Relaxed structures from a DFT study of F on O's site next to interstitial H in Al2O3 (R-3c)

They can include metastable forms, forms that only their symmetry keeps from distorting, and reference structures, such as a clean host or a free molecule. Many lattices were held, and may come from another functional. Learned potentials proposed many of the starting structures, and made any amorphous part.

A supercell with the defect (32 Al, 1 F, 1 H and 47 O atoms, charge -2), relaxed in r2SCAN:
81
Lattice="4.7596 8.2438 0 9.5191 0 0 4.7596 -2.7479 -8.6642" pbc="T T T"
Al 9.526 0.009 -8.47
Al 14.27 0.016 -8.416
Al 11.888 4.127 -8.442
Al 16.653 4.133 -8.413
O 15.111 1.465 -7.745
O 5.683 -1.37 -7.565
O 10.431 -1.378 -7.601
O 7.882 -0.121 -7.597
O 12.598 -0.104 -7.588
O 10.229 1.503 -7.59
O 8.055 2.754 -7.582
O 12.779 2.767 -7.649
O 10.225 4.037 -7.604
O 15.029 4.065 -7.646
O 12.628 5.61 -7.591
O 17.398 5.623 -7.575
Al 7.093 1.369 -6.754
Al 14.302 5.434 -6.752
Al 11.86 1.474 -6.694
Al 9.519 5.503 -6.724
Al 7.192 -1.413 -6.261
Al 11.9 -1.361 -6.261
Al 9.431 2.763 -6.273
F 14.115 0.717 -5.853
Al 13.975 2.537 -5.701
O 4.022 -1.565 -5.367
O 8.831 -1.499 -5.422
O 11.14 0.089 -5.429
O 8.602 1.362 -5.42
O 6.417 2.575 -5.435
O 10.94 2.754 -5.366
O 8.723 4.23 -5.423
O 13.495 4.298 -5.4
O 10.961 5.488 -5.415
O 15.737 5.479 -5.426
O 6.607 -0.018 -5.304
Al 9.531 -0.004 -4.578
Al 7.091 4.086 -4.583
Al 11.836 4.127 -4.535
Al 4.921 -0.196 -4.449
Al 11.897 1.443 -4.173
H 4.627 2.436 -4.173
Al 7.196 1.327 -4.091
Al 9.465 5.427 -4.084
Al 14.268 5.51 -4.098
O 3.356 0.017 -3.295
O 10.248 1.255 -3.254
O 7.86 2.847 -3.253
O 15.035 6.981 -3.254
O 8.117 -0.029 -3.219
O 10.382 4.147 -3.209
O 5.697 4.172 -3.227
O 7.848 5.376 -3.237
O 12.626 5.398 -3.241
O 10.256 6.865 -3.196
O 5.647 1.068 -3.139
O 12.45 2.911 -3.139
Al 4.73 2.7 -2.565
Al 9.513 2.744 -2.394
Al 7.167 6.888 -2.424
Al 11.922 6.852 -2.374
Al 4.792 -0.016 -1.868
Al 9.535 0.002 -1.934
Al 7.13 4.133 -1.915
Al 11.87 4.126 -1.874
O 1.666 -0.099 -1.096
O 6.45 -0.122 -1.063
O 4.029 1.485 -1.113
O 8.788 1.477 -1.081
O 6.21 2.747 -1.101
O 10.951 2.718 -1.084
O 4.024 4.018 -1.078
O 8.773 4.008 -1.082
O 6.396 5.627 -1.095
O 11.188 5.625 -1.079
O 8.595 6.877 -1.093
O 13.379 6.873 -1.076
Al 2.38 1.389 -0.24
Al 7.138 1.39 -0.232
Al 4.76 5.495 -0.243
Al 9.533 5.504 -0.118

A supercell with the defect (32 Al, 1 F, 1 H and 47 O atoms, charge -2), relaxed in HSE06:
81
Lattice="4.7596 8.2438 0 9.5191 0 0 4.7596 -2.7479 -8.6642" pbc="T T T"
Al 9.526 0.01 -8.468
Al 14.27 0.016 -8.415
Al 11.886 4.129 -8.443
Al 16.652 4.133 -8.411
O 15.107 1.464 -7.742
O 12.776 2.771 -7.653
O 5.683 -1.371 -7.566
O 10.431 -1.378 -7.601
O 7.881 -0.12 -7.598
O 12.597 -0.105 -7.59
O 10.229 1.503 -7.591
O 8.054 2.753 -7.581
O 10.224 4.038 -7.605
O 15.029 4.065 -7.646
O 12.628 5.611 -7.591
O 17.398 5.624 -7.575
Al 7.091 1.368 -6.754
Al 14.303 5.434 -6.754
Al 11.861 1.479 -6.699
Al 9.52 5.503 -6.726
Al 7.193 -1.413 -6.26
Al 11.901 -1.36 -6.261
Al 9.429 2.763 -6.271
F 14.11 0.713 -5.847
Al 13.978 2.539 -5.695
O 4.022 -1.568 -5.368
O 8.832 -1.499 -5.422
O 11.14 0.089 -5.429
O 8.602 1.362 -5.419
O 6.417 2.573 -5.433
O 10.941 2.754 -5.37
O 8.722 4.229 -5.422
O 13.497 4.298 -5.399
O 10.961 5.488 -5.416
O 15.737 5.479 -5.426
O 6.608 -0.018 -5.305
Al 9.532 -0.005 -4.58
Al 7.09 4.085 -4.584
Al 11.836 4.126 -4.537
Al 4.924 -0.199 -4.447
Al 11.898 1.441 -4.173
H 4.631 2.431 -4.168
Al 7.197 1.326 -4.09
Al 9.464 5.424 -4.084
Al 14.268 5.511 -4.097
O 3.357 0.018 -3.295
O 10.249 1.255 -3.254
O 7.86 2.847 -3.253
O 15.036 6.982 -3.254
O 8.118 -0.03 -3.219
O 10.383 4.146 -3.211
O 5.697 4.171 -3.228
O 7.848 5.376 -3.237
O 12.626 5.398 -3.241
O 10.256 6.862 -3.196
O 5.649 1.066 -3.137
O 12.452 2.911 -3.14
Al 4.73 2.702 -2.56
Al 9.513 2.743 -2.396
Al 7.168 6.888 -2.426
Al 11.922 6.851 -2.375
Al 4.793 -0.015 -1.866
Al 9.535 0.001 -1.934
Al 7.131 4.134 -1.913
Al 11.871 4.126 -1.874
O 1.666 -0.098 -1.097
O 6.451 -0.123 -1.062
O 4.029 1.486 -1.113
O 8.788 1.477 -1.082
O 6.21 2.747 -1.101
O 10.951 2.718 -1.084
O 4.025 4.017 -1.078
O 8.773 4.008 -1.083
O 6.395 5.628 -1.097
O 11.188 5.624 -1.078
O 8.595 6.879 -1.095
O 13.378 6.872 -1.077
Al 2.38 1.39 -0.241
Al 7.138 1.391 -0.234
Al 4.759 5.496 -0.244
Al 9.531 5.505 -0.117

A supercell with the defect (32 Al, 1 F, 1 H and 47 O atoms, charge -2), relaxed in PBEsol:
81
Lattice="4.7596 8.2438 0 9.5191 0 0 4.7596 -2.7479 -8.6642" pbc="T T T"
Al 9.525 0.007 -8.466
Al 14.269 0.017 -8.411
Al 11.888 4.126 -8.436
Al 16.652 4.13 -8.406
O 15.115 1.475 -7.746
O 5.683 -1.37 -7.563
O 10.428 -1.381 -7.601
O 7.88 -0.122 -7.593
O 12.588 -0.108 -7.6
O 10.229 1.502 -7.59
O 8.057 2.751 -7.584
O 12.787 2.766 -7.638
O 10.225 4.034 -7.602
O 15.024 4.054 -7.631
O 12.626 5.611 -7.59
O 17.396 5.623 -7.574
Al 7.097 1.367 -6.752
Al 14.299 5.439 -6.751
Al 11.861 1.462 -6.695
Al 9.518 5.502 -6.723
Al 7.188 -1.41 -6.256
Al 11.899 -1.365 -6.26
Al 9.435 2.762 -6.273
F 14.097 0.695 -5.896
Al 13.989 2.548 -5.749
O 4.017 -1.566 -5.365
O 8.829 -1.497 -5.42
O 11.14 0.085 -5.432
O 8.602 1.363 -5.42
O 6.421 2.577 -5.439
O 10.949 2.749 -5.365
O 8.725 4.232 -5.424
O 13.496 4.303 -5.402
O 10.959 5.49 -5.412
O 15.734 5.481 -5.424
O 6.601 -0.008 -5.302
Al 9.532 -0.002 -4.578
Al 7.091 4.088 -4.585
Al 4.909 -0.178 -4.453
Al 11.843 4.125 -4.536
Al 11.914 1.442 -4.173
H 4.621 2.413 -4.194
Al 7.195 1.333 -4.088
Al 9.468 5.43 -4.083
Al 14.268 5.511 -4.094
O 3.357 0.019 -3.287
O 10.254 1.254 -3.255
O 7.862 2.852 -3.252
O 15.033 6.982 -3.251
O 8.117 -0.026 -3.219
O 10.388 4.148 -3.207
O 5.697 4.171 -3.227
O 7.847 5.375 -3.236
O 12.625 5.397 -3.239
O 10.251 6.871 -3.193
O 5.65 1.072 -3.13
O 12.455 2.91 -3.136
Al 4.732 2.701 -2.562
Al 9.517 2.742 -2.398
Al 7.166 6.886 -2.424
Al 11.92 6.857 -2.378
Al 4.79 -0.018 -1.864
Al 9.537 0.002 -1.931
Al 7.132 4.131 -1.913
Al 11.87 4.129 -1.87
O 1.667 -0.102 -1.094
O 6.449 -0.126 -1.058
O 4.028 1.486 -1.109
O 8.789 1.478 -1.081
O 6.206 2.745 -1.105
O 10.95 2.718 -1.082
O 4.027 4.014 -1.079
O 8.776 4.009 -1.081
O 6.399 5.627 -1.093
O 11.186 5.63 -1.078
O 8.594 6.873 -1.089
O 13.377 6.874 -1.075
Al 2.38 1.388 -0.24
Al 7.137 1.389 -0.238
Al 4.759 5.494 -0.246
Al 9.533 5.505 -0.128

A supercell with the defect (32 Al, 1 F, 1 H and 47 O atoms, charge -2), relaxed in RPBE:
81
Lattice="4.7596 8.2438 0 9.5191 0 0 4.7596 -2.7479 -8.6642" pbc="T T T"
Al 9.526 0.008 -8.468
Al 14.268 0.017 -8.412
Al 11.89 4.123 -8.433
Al 16.653 4.131 -8.406
O 15.119 1.471 -7.749
O 5.679 -1.37 -7.564
O 10.424 -1.381 -7.602
O 7.883 -0.118 -7.593
O 12.587 -0.103 -7.602
O 10.233 1.498 -7.589
O 8.054 2.751 -7.584
O 12.79 2.765 -7.626
O 10.229 4.038 -7.602
O 15.028 4.056 -7.628
O 12.629 5.607 -7.59
O 17.399 5.62 -7.575
Al 7.095 1.367 -6.752
Al 14.3 5.438 -6.752
Al 11.861 1.462 -6.688
Al 9.519 5.503 -6.723
Al 7.189 -1.411 -6.257
Al 11.899 -1.365 -6.262
Al 9.434 2.763 -6.275
F 14.09 0.697 -5.896
Al 13.974 2.547 -5.735
O 4.013 -1.564 -5.364
O 8.829 -1.492 -5.42
O 11.141 0.082 -5.432
O 8.605 1.363 -5.421
O 6.414 2.581 -5.442
O 10.945 2.754 -5.367
O 8.721 4.228 -5.424
O 13.491 4.302 -5.404
O 10.963 5.492 -5.412
O 15.738 5.48 -5.425
O 6.598 -0.011 -5.302
Al 9.534 0 -4.577
Al 7.089 4.086 -4.586
Al 4.909 -0.179 -4.451
Al 11.841 4.125 -4.536
Al 11.918 1.444 -4.177
H 4.623 2.417 -4.193
Al 7.195 1.334 -4.091
Al 9.466 5.43 -4.083
Al 14.267 5.512 -4.095
O 3.353 0.022 -3.29
O 10.258 1.257 -3.256
O 7.864 2.848 -3.253
O 15.037 6.979 -3.251
O 8.114 -0.025 -3.218
O 10.384 4.149 -3.207
O 5.692 4.171 -3.227
O 7.848 5.379 -3.236
O 12.627 5.401 -3.24
O 10.253 6.868 -3.193
O 5.651 1.077 -3.131
O 12.457 2.907 -3.135
Al 4.732 2.699 -2.57
Al 9.518 2.741 -2.399
Al 7.167 6.888 -2.423
Al 11.921 6.857 -2.377
Al 4.79 -0.017 -1.862
Al 9.538 0.002 -1.931
Al 7.132 4.132 -1.912
Al 11.872 4.129 -1.869
O 1.667 -0.099 -1.094
O 6.448 -0.121 -1.058
O 4.026 1.482 -1.11
O 8.787 1.475 -1.082
O 6.21 2.745 -1.107
O 10.954 2.717 -1.084
O 4.025 4.019 -1.079
O 8.774 4.015 -1.08
O 6.399 5.623 -1.089
O 11.184 5.628 -1.079
O 8.599 6.872 -1.086
O 13.382 6.874 -1.075
Al 2.38 1.388 -0.24
Al 7.136 1.391 -0.238
Al 4.76 5.494 -0.245
Al 9.536 5.504 -0.124
